Relaxed structures from a DFT study of the coincidence interface of tetragonal MoSi2(110) with bcc Ta(110)

They can include metastable forms and reference structures, such as a clean host or a free molecule. Learned potentials proposed many of the starting structures, and made any amorphous part.

A slab (Mo30Si60Ta56), relaxed in r2SCAN with the first 14 atoms held:
146
Lattice="-4.5389 7.8367 0 -9.0132 -7.8367 0 0 0 29.2188" pbc="T T F"
Ta -7.263 -4.203 23.219
Ta -9.847 -3.083 23.219
Ta -4.363 -2.524 23.219
Ta -6.948 -1.404 23.219
Ta -1.464 -0.844 23.219
Ta -9.532 -0.285 23.219
Ta -4.048 0.275 23.219
Ta -12.116 0.835 23.219
Ta -6.633 1.395 23.219
Ta -1.149 1.954 23.219
Ta -9.217 2.514 23.219
Ta -3.733 3.074 23.219
Ta -6.318 4.193 23.219
Ta -3.418 5.873 23.219
Si -8.845 -5.119 4.918
Si -11.164 -3.847 4.918
Si -6.648 -3.849 4.917
Si -11.115 -1.201 4.918
Si -6.597 -1.201 4.909
Si -2.078 -1.199 4.917
Si -13.433 0.072 4.918
Si -8.918 0.07 4.917
Si -4.399 0.072 4.909
Si -8.867 2.718 4.909
Si -4.348 2.72 4.917
Si -6.668 3.99 4.909
Mo -8.882 -2.525 5.009
Mo -4.363 -2.524 5.006
Mo -11.151 1.393 5.009
Mo -6.633 1.395 5.006
Mo -2.114 1.396 5.009
Mo -4.383 5.315 5.009
Si -5.475 -3.168 7.147
Si -7.771 -1.882 7.149
Si -3.252 -1.879 7.147
Si -7.744 0.75 7.147
Si -3.225 0.753 7.149
Si -10.04 2.037 7.149
Si -5.521 2.039 7.147
Si -5.495 4.671 7.149
Si -10.017 -5.797 7.153
Mo -7.747 -4.484 7.2
Si -9.992 -3.168 7.153
Si -12.286 -1.879 7.153
Mo -10.016 -0.566 7.2
Mo -5.498 -0.564 7.19
Mo -0.98 -0.563 7.2
Si -12.261 0.75 7.153
Mo -7.767 3.354 7.19
Mo -3.249 3.355 7.2
Si -8.865 -5.134 9.439
Si -11.144 -3.832 9.439
Si -6.628 -3.838 9.435
Mo -4.363 -2.524 9.436
Si -11.134 -1.215 9.439
Si -6.619 -1.218 9.424
Si -2.099 -1.209 9.435
Si -13.414 0.086 9.439
Si -8.897 0.08 9.435
Si -4.377 0.089 9.424
Mo -6.633 1.395 9.436
Si -8.889 2.7 9.424
Si -4.368 2.709 9.435
Si -6.646 4.007 9.424
Mo -8.883 -2.529 9.455
Mo -11.153 1.39 9.455
Mo -2.113 1.4 9.455
Mo -4.382 5.318 9.455
Mo -5.498 -0.564 11.641
Mo -7.767 3.354 11.641
Si -9.976 -5.814 11.687
Mo -7.741 -4.49 11.693
Si -10.033 -3.151 11.687
Si -5.508 -3.172 11.66
Si -12.245 -1.896 11.687
Si -7.703 -1.923 11.672
Si -3.218 -1.875 11.66
Mo -10.011 -0.572 11.693
Mo -0.985 -0.557 11.693
Si -7.778 0.746 11.66
Si -12.302 0.767 11.687
Si -3.293 0.794 11.672
Si -9.973 1.995 11.672
Si -5.487 2.043 11.66
Mo -3.254 3.361 11.693
Si -5.562 4.713 11.672
Mo -5.415 -4.545 13.786
Mo -7.685 -0.626 13.786
Mo -3.311 -0.503 13.786
Mo -5.581 3.416 13.786
Si -7.724 -5.824 13.934
Mo -10.005 -4.483 13.854
Si -9.993 -1.906 13.934
Si -5.434 -1.889 13.888
Mo -12.274 -0.564 13.854
Si -5.561 0.76 13.888
Si -1.002 0.777 13.934
Si -7.704 2.029 13.888
Si -7.831 4.679 13.888
Si -3.272 4.695 13.934
Si -7.656 -3.28 13.983
Si -9.925 0.638 13.983
Si -3.34 2.151 13.983
Si -5.609 6.069 13.983
Ta -5.905 -3.3 16.184
Ta -8.524 -2.188 16.201
Ta -2.821 -1.748 16.184
Ta -5.498 -0.564 16.206
Ta -8.175 0.619 16.184
Ta -2.472 1.059 16.201
Ta -10.793 1.73 16.201
Ta -5.091 2.171 16.184
Ta -7.767 3.354 16.206
Ta -4.741 4.978 16.201
Ta -8.743 -5.01 16.296
Ta -11.012 -1.092 16.296
Ta -2.253 3.881 16.296
Ta -4.522 7.8 16.296
Ta -7.273 -4.163 18.626
Ta -9.835 -3.061 18.636
Ta -4.363 -2.524 18.593
Ta -6.964 -1.369 18.586
Ta -1.454 -0.884 18.626
Ta -9.542 -0.245 18.626
Ta -4.032 0.24 18.586
Ta -12.105 0.857 18.636
Ta -6.633 1.395 18.593
Ta -1.161 1.932 18.636
Ta -9.233 2.55 18.586
Ta -3.723 3.034 18.626
Ta -6.302 4.158 18.586
Ta -3.43 5.85 18.636
Ta -5.809 -3.358 20.947
Ta -2.918 -1.689 20.947
Ta -5.498 -0.564 20.941
Ta -8.078 0.56 20.947
Ta -5.187 2.229 20.947
Ta -7.767 3.354 20.941
Ta -8.712 -5.04 20.958
Ta -8.394 -2.24 20.957
Ta -10.981 -1.122 20.958
Ta -0.015 -0.007 20.958
Ta -2.602 1.111 20.957
Ta -10.664 1.678 20.957
Ta -2.284 3.911 20.958
Ta -4.871 5.03 20.957

A periodic cell (Mo36Si72Ta56), relaxed in r2SCAN with the first 32 atoms held:
164
Lattice="-4.5389 7.8367 0 -9.0132 -7.8367 0 0 0 23.0665" pbc="T T T"
Si -7.066 -5.446 1.139
Si -9.293 -4.247 1.079
Si -4.842 -4.06 1.139
Si -9.336 -1.528 1.139
Si -4.885 -1.34 1.079
Si -11.562 -0.329 1.079
Si -7.111 -0.141 1.139
Si -7.155 2.578 1.079
Mo -9.31 -6.772 1.242
Mo -11.579 -2.854 1.242
Mo -7.089 -2.794 1.183
Si -2.608 -0.109 1.157
Mo -9.358 1.125 1.183
Mo -4.868 1.185 1.242
Si -2.557 2.359 1.157
Si -4.877 3.809 1.157
Mo -7.137 5.103 1.242
Si -4.826 6.277 1.157
Ta -7.262 -4.161 21.829
Ta -6.916 -1.426 21.829
Ta -9.531 -0.243 21.829
Ta -9.186 2.492 21.829
Ta -10.165 -5.787 21.917
Ta -9.808 -2.971 21.905
Ta -4.37 -2.617 21.905
Ta -12.435 -1.868 21.917
Ta -1.448 -0.835 21.939
Ta -4.012 0.199 21.917
Ta -12.077 0.947 21.905
Ta -6.64 1.302 21.905
Ta -3.717 3.084 21.939
Ta -6.282 4.117 21.917
Si -8.204 -6.078 3.421
Mo -10.459 -4.769 3.423
Mo -5.954 -4.753 3.392
Si -8.207 -3.465 3.398
Si -10.473 -2.16 3.421
Si -5.971 -2.123 3.398
Mo -12.729 -0.851 3.423
Mo -8.224 -0.835 3.392
Mo -3.719 -0.818 3.423
Si -10.476 0.454 3.398
Si -5.974 0.491 3.421
Si -1.451 0.474 3.433
Si -8.241 1.796 3.398
Si -3.713 1.775 3.433
Mo -5.988 3.1 3.423
Si -8.244 4.409 3.421
Si -3.721 4.392 3.433
Si -5.983 5.694 3.433
Mo -9.332 -6.712 5.685
Si -7.067 -5.398 5.678
Si -9.35 -4.105 5.679
Si -4.841 -4.108 5.678
Mo -11.602 -2.794 5.685
Mo -7.089 -2.794 5.676
Si -9.336 -1.48 5.678
Si -4.828 -1.482 5.679
Si -11.62 -0.187 5.679
Si -7.111 -0.189 5.678
Si -2.591 -0.189 5.681
Mo -9.358 1.125 5.676
Mo -4.845 1.125 5.685
Si -7.097 2.436 5.679
Si -2.573 2.438 5.681
Si -4.861 3.73 5.681
Mo -7.115 5.043 5.685
Si -4.843 6.356 5.681
Si -8.215 -6.064 7.947
Mo -10.467 -4.753 7.941
Si -8.202 -3.439 7.948
Si -10.485 -2.146 7.947
Si -5.976 -2.148 7.948
Mo -12.737 -0.834 7.941
Mo -3.711 -0.835 7.941
Si -10.471 0.479 7.948
Si -5.963 0.477 7.947
Si -1.439 0.479 7.944
Si -8.246 1.77 7.948
Si -3.726 1.77 7.944
Mo -5.98 3.084 7.941
Si -8.232 4.395 7.947
Si -3.708 4.397 7.944
Si -5.995 5.689 7.944
Mo -5.954 -4.753 7.95
Mo -8.224 -0.835 7.95
Mo -9.324 -6.729 10.203
Si -7.072 -5.424 10.227
Si -9.338 -4.119 10.205
Si -4.837 -4.082 10.227
Mo -11.594 -2.81 10.203
Mo -7.089 -2.794 10.233
Si -9.341 -1.505 10.227
Si -4.84 -1.469 10.205
Si -11.608 -0.2 10.205
Si -7.106 -0.164 10.227
Si -2.579 -0.184 10.193
Mo -9.358 1.125 10.233
Mo -4.853 1.141 10.203
Si -7.109 2.45 10.205
Si -2.586 2.433 10.193
Si -4.848 3.734 10.193
Mo -7.123 5.059 10.203
Si -4.855 6.352 10.193
Mo -10.445 -4.813 12.384
Mo -5.954 -4.753 12.443
Mo -12.714 -0.895 12.384
Mo -8.224 -0.835 12.443
Mo -3.733 -0.774 12.384
Mo -6.002 3.144 12.384
Si -8.158 -6.206 12.546
Si -8.201 -3.487 12.487
Si -10.427 -2.287 12.546
Si -5.976 -2.1 12.487
Si -10.471 0.431 12.487
Si -1.422 0.4 12.469
Si -6.02 0.618 12.546
Si -8.246 1.818 12.487
Si -3.743 1.85 12.469
Si -3.691 4.318 12.469
Si -8.289 4.537 12.546
Si -6.012 5.768 12.469
Ta -9.031 -7.746 14.776
Ta -8.673 -4.931 14.788
Ta -11.3 -3.828 14.776
Ta -2.878 -1.76 14.776
Ta -10.942 -1.012 14.788
Ta -5.505 -0.657 14.788
Ta -2.582 1.125 14.754
Ta -5.147 2.159 14.776
Ta -7.775 3.261 14.788
Ta -4.852 5.043 14.754
Ta -5.782 -3.385 14.863
Ta -8.396 -2.202 14.863
Ta -8.051 0.533 14.863
Ta -10.666 1.716 14.863
Ta -7.261 -4.194 17.193
Ta -9.843 -3.059 17.199
Ta -4.335 -2.529 17.199
Ta -6.917 -1.394 17.193
Ta -1.448 -0.835 17.189
Ta -9.53 -0.276 17.193
Ta -4.015 0.271 17.165
Ta -12.112 0.86 17.199
Ta -6.605 1.39 17.199
Ta -1.15 1.978 17.165
Ta -9.187 2.525 17.193
Ta -3.717 3.084 17.189
Ta -6.284 4.189 17.165
Ta -3.419 5.897 17.165
Ta -8.708 -5.018 19.493
Ta -5.783 -3.353 19.499
Ta -8.395 -2.235 19.499
Ta -2.88 -1.688 19.527
Ta -10.977 -1.099 19.493
Ta -5.47 -0.57 19.493
Ta -0.015 0.019 19.527
Ta -8.052 0.565 19.499
Ta -2.582 1.125 19.503
Ta -10.665 1.684 19.499
Ta -5.15 2.23 19.527
Ta -7.739 3.349 19.493
Ta -2.284 3.937 19.527
Ta -4.852 5.043 19.503

A slab (Mo36Si72Ta56), relaxed in r2SCAN with the first 32 atoms held:
164
Lattice="-4.5389 7.8367 0 -9.0132 -7.8367 0 0 0 33.8589" pbc="T T F"
Ta -7.263 -4.16 13.575
Ta -6.917 -1.424 13.575
Ta -9.532 -0.241 13.575
Ta -9.186 2.494 13.575
Ta -10.166 -5.785 13.663
Ta -9.808 -2.969 13.651
Ta -4.371 -2.615 13.651
Ta -12.436 -1.866 13.663
Ta -1.448 -0.833 13.685
Ta -4.013 0.201 13.663
Ta -12.078 0.949 13.651
Ta -6.641 1.304 13.651
Ta -3.718 3.086 13.685
Ta -6.283 4.119 13.663
Si -9.294 -4.245 15.892
Si -4.886 -1.339 15.892
Si -11.563 -0.327 15.892
Si -7.155 2.58 15.892
Si -7.067 -5.444 15.952
Si -4.843 -4.058 15.952
Mo -7.09 -2.792 15.995
Si -9.337 -1.526 15.952
Si -7.112 -0.139 15.952
Si -2.609 -0.107 15.97
Mo -9.359 1.126 15.995
Si -2.557 2.36 15.97
Si -4.878 3.811 15.97
Si -4.827 6.279 15.97
Mo -9.311 -6.77 16.054
Mo -11.58 -2.852 16.054
Mo -4.869 1.187 16.054
Mo -7.138 5.105 16.054
Ta -5.797 -3.352 6.646
Ta -8.382 -2.232 6.646
Ta -2.893 -1.666 6.649
Ta -0.004 0.001 6.649
Ta -8.067 0.567 6.646
Ta -10.652 1.686 6.646
Ta -5.162 2.252 6.649
Ta -2.273 3.919 6.649
Ta -8.701 -5.036 6.651
Ta -10.97 -1.118 6.651
Ta -5.479 -0.548 6.651
Ta -2.583 1.126 6.656
Ta -7.748 3.371 6.651
Ta -4.853 5.045 6.656
Ta -10.148 -5.872 8.924
Ta -7.248 -4.191 8.908
Ta -9.835 -3.073 8.911
Ta -4.344 -2.51 8.911
Ta -12.418 -1.954 8.924
Ta -6.931 -1.393 8.908
Ta -1.448 -0.833 8.927
Ta -9.518 -0.273 8.908
Ta -4.031 0.288 8.924
Ta -12.104 0.845 8.911
Ta -6.614 1.408 8.911
Ta -9.201 2.526 8.908
Ta -3.718 3.086 8.927
Ta -6.301 4.206 8.924
Ta -8.707 -5.014 11.243
Ta -5.782 -3.347 11.243
Ta -8.398 -2.236 11.243
Ta -10.977 -1.096 11.243
Ta -5.472 -0.57 11.243
Ta -8.051 0.571 11.243
Ta -10.667 1.682 11.243
Ta -7.742 3.349 11.243
Ta -2.879 -1.686 11.278
Ta -0.018 0.021 11.278
Ta -2.583 1.126 11.262
Ta -5.149 2.232 11.278
Ta -2.287 3.939 11.278
Ta -4.853 5.045 11.262
Si -8.205 -6.076 18.234
Mo -10.461 -4.768 18.238
Mo -5.955 -4.751 18.206
Si -8.208 -3.463 18.211
Si -10.475 -2.158 18.234
Si -5.971 -2.121 18.211
Mo -12.73 -0.85 18.238
Mo -8.224 -0.833 18.206
Mo -3.719 -0.816 18.238
Si -10.478 0.455 18.211
Si -5.974 0.493 18.234
Si -1.452 0.476 18.247
Si -8.241 1.797 18.211
Si -3.714 1.777 18.247
Mo -5.988 3.102 18.238
Si -8.243 4.411 18.234
Si -3.722 4.394 18.247
Si -5.983 5.695 18.247
Mo -9.334 -6.711 20.499
Si -7.071 -5.397 20.489
Si -9.351 -4.103 20.495
Si -4.839 -4.105 20.489
Mo -11.604 -2.792 20.499
Mo -7.09 -2.792 20.486
Si -9.34 -1.479 20.489
Si -4.828 -1.481 20.495
Si -11.621 -0.185 20.495
Si -7.109 -0.186 20.489
Si -2.591 -0.186 20.498
Mo -9.359 1.126 20.486
Mo -4.845 1.127 20.499
Si -7.098 2.438 20.495
Si -2.576 2.439 20.498
Si -4.86 3.732 20.498
Mo -7.115 5.045 20.499
Si -4.845 6.357 20.498
Si -8.216 -6.062 22.76
Mo -10.471 -4.751 22.756
Mo -5.955 -4.751 22.753
Si -8.208 -3.44 22.756
Si -10.486 -2.144 22.76
Si -5.972 -2.144 22.756
Mo -12.74 -0.832 22.756
Mo -8.224 -0.833 22.753
Mo -3.708 -0.833 22.756
Si -10.477 0.479 22.756
Si -5.963 0.478 22.76
Si -1.443 0.478 22.762
Si -8.241 1.774 22.756
Si -3.723 1.775 22.762
Mo -5.978 3.085 22.756
Si -8.232 4.397 22.76
Si -3.713 4.396 22.762
Si -5.992 5.693 22.762
Mo -9.337 -6.71 25.004
Si -7.066 -5.394 25.041
Si -9.36 -4.107 25.042
Si -4.844 -4.108 25.041
Mo -11.607 -2.791 25.004
Mo -7.09 -2.792 25.003
Si -9.335 -1.476 25.041
Si -4.819 -1.477 25.042
Si -11.63 -0.189 25.042
Si -7.113 -0.189 25.041
Si -2.596 -0.19 25.043
Mo -9.359 1.126 25.003
Mo -4.842 1.126 25.004
Si -7.088 2.442 25.042
Si -2.57 2.442 25.043
Si -4.866 3.729 25.043
Mo -7.111 5.044 25.004
Si -4.839 6.361 25.043
Mo -10.472 -4.751 27.195
Mo -5.955 -4.751 27.193
Mo -12.741 -0.833 27.195
Mo -8.224 -0.833 27.193
Mo -3.708 -0.833 27.195
Mo -5.977 3.085 27.195
Si -8.236 -6.074 27.275
Si -8.19 -3.428 27.274
Si -10.506 -2.156 27.275
Si -5.989 -2.156 27.274
Si -10.46 0.491 27.274
Si -5.943 0.49 27.275
Si -1.425 0.491 27.275
Si -8.259 1.762 27.274
Si -3.741 1.762 27.275
Si -8.212 4.408 27.275
Si -3.695 4.409 27.275
Si -6.01 5.68 27.275

A slab (Mo36Si72Ta56), relaxed in r2SCAN with the first 32 atoms held:
164
Lattice="-4.5389 7.8367 0 -9.0132 -7.8367 0 0 0 33.9155" pbc="T T F"
Ta -7.262 -4.161 15.944
Ta -6.916 -1.426 15.944
Ta -9.531 -0.243 15.944
Ta -9.186 2.493 15.944
Ta -10.166 -5.786 16.033
Ta -9.808 -2.97 16.02
Ta -4.371 -2.616 16.02
Ta -12.435 -1.868 16.033
Ta -4.013 0.199 16.033
Ta -12.077 0.948 16.02
Ta -6.64 1.302 16.02
Ta -6.282 4.118 16.033
Ta -1.448 -0.834 16.054
Ta -3.717 3.084 16.054
Si -7.067 -5.446 18.322
Si -9.293 -4.247 18.261
Si -4.842 -4.059 18.322
Si -9.336 -1.528 18.322
Si -4.885 -1.34 18.261
Si -11.562 -0.328 18.261
Si -7.112 -0.141 18.322
Si -2.608 -0.109 18.339
Si -2.557 2.359 18.339
Si -7.155 2.578 18.261
Si -4.878 3.809 18.339
Si -4.826 6.277 18.339
Mo -9.31 -6.772 18.424
Mo -11.58 -2.854 18.424
Mo -7.089 -2.793 18.365
Mo -9.359 1.125 18.365
Mo -4.868 1.185 18.424
Mo -7.138 5.104 18.424
Si -8.834 -4.402 5.809
Si -5.337 5.474 5.819
Si -10.746 0.935 5.873
Si -4.468 1.96 5.883
Mo -6.506 -4.415 6.632
Mo -6.463 3.42 6.618
Mo -12.211 -1.216 6.736
Mo -1.86 2.162 6.737
Si -3.699 4.008 6.745
Si -8.358 -6.543 6.753
Si -4.241 -2.97 6.816
Si -6.483 -1.706 6.823
Mo -9.01 -0.527 6.841
Si -6.544 0.812 6.804
Si -8.768 2.156 6.775
Si -10.197 -2.851 6.937
Si -1.458 -0.406 6.94
Mo -4.059 -0.248 6.858
Ta -10.666 1.65 8.719
Ta -5.147 2.246 8.735
Ta -8.77 -4.952 8.802
Ta -8.297 -2.264 8.846
Ta -4.88 5.146 8.804
Ta -2.894 -1.757 8.861
Ta -8.985 -7.709 9.016
Ta -5.785 -3.388 8.989
Ta -10.906 -1.109 8.967
Ta -5.447 -0.573 9.036
Ta -8.045 0.555 9.005
Ta -2.619 1.08 8.972
Ta -7.757 3.339 8.969
Ta -2.39 3.961 9.017
Ta -10.154 -5.855 11.288
Ta -7.279 -4.193 11.25
Ta -9.828 -3.065 11.312
Ta -4.331 -2.528 11.32
Ta -12.428 -1.939 11.291
Ta -6.921 -1.404 11.312
Ta -1.451 -0.836 11.331
Ta -9.516 -0.281 11.304
Ta -4.017 0.289 11.331
Ta -12.082 0.87 11.282
Ta -6.596 1.425 11.294
Ta -9.227 2.511 11.275
Ta -3.75 3.083 11.297
Ta -6.292 4.22 11.254
Ta -9.02 -7.817 13.648
Ta -8.707 -5.012 13.6
Ta -5.79 -3.353 13.604
Ta -8.397 -2.228 13.622
Ta -10.976 -1.099 13.621
Ta -5.474 -0.564 13.624
Ta -8.057 0.578 13.617
Ta -2.577 1.125 13.639
Ta -10.672 1.685 13.607
Ta -7.745 3.354 13.601
Ta -2.286 3.939 13.647
Ta -4.858 5.044 13.62
Ta -2.885 -1.685 13.668
Ta -5.152 2.242 13.65
Si -8.204 -6.077 20.605
Mo -10.46 -4.769 20.605
Mo -5.954 -4.752 20.572
Si -8.208 -3.465 20.58
Si -10.473 -2.159 20.605
Si -5.97 -2.122 20.581
Mo -12.729 -0.851 20.604
Mo -8.224 -0.834 20.572
Mo -3.718 -0.818 20.605
Si -10.477 0.454 20.581
Si -5.974 0.491 20.604
Si -1.452 0.474 20.617
Si -8.239 1.797 20.581
Si -3.713 1.776 20.617
Mo -5.988 3.101 20.605
Si -8.244 4.409 20.604
Si -3.722 4.392 20.617
Si -5.982 5.694 20.617
Mo -9.333 -6.712 22.865
Si -7.072 -5.401 22.857
Si -9.347 -4.103 22.862
Si -4.835 -4.105 22.857
Mo -11.603 -2.793 22.865
Mo -7.089 -2.793 22.851
Si -9.342 -1.483 22.857
Si -4.83 -1.484 22.862
Si -11.617 -0.185 22.862
Si -7.105 -0.186 22.857
Si -2.587 -0.186 22.867
Mo -9.358 1.125 22.851
Mo -4.844 1.125 22.865
Si -7.1 2.434 22.862
Si -2.578 2.436 22.867
Si -4.856 3.732 22.867
Mo -7.114 5.043 22.865
Si -4.847 6.354 22.867
Si -8.225 -6.068 25.146
Mo -10.471 -4.752 25.108
Mo -5.954 -4.752 25.103
Si -8.199 -3.436 25.142
Si -5.98 -2.15 25.142
Si -10.494 -2.15 25.146
Mo -12.74 -0.834 25.108
Mo -8.224 -0.834 25.103
Mo -3.707 -0.835 25.109
Si -10.468 0.482 25.142
Si -5.953 0.482 25.146
Si -1.434 0.482 25.149
Si -8.249 1.768 25.142
Si -3.731 1.768 25.149
Mo -5.977 3.084 25.109
Si -8.223 4.4 25.146
Si -3.704 4.401 25.149
Si -6 5.687 25.149
Mo -9.336 -6.71 27.301
Mo -11.605 -2.792 27.301
Mo -7.089 -2.793 27.297
Mo -9.359 1.125 27.297
Mo -4.843 1.124 27.301
Mo -7.112 5.042 27.301
Si -7.055 -5.388 27.373
Si -9.369 -4.116 27.377
Si -4.854 -4.117 27.373
Si -9.324 -1.47 27.373
Si -4.809 -1.471 27.378
Si -11.638 -0.197 27.377
Si -7.123 -0.198 27.373
Si -2.606 -0.199 27.38
Si -7.078 2.447 27.378
Si -2.558 2.449 27.38
Si -4.876 3.719 27.38
Si -4.828 6.367 27.38
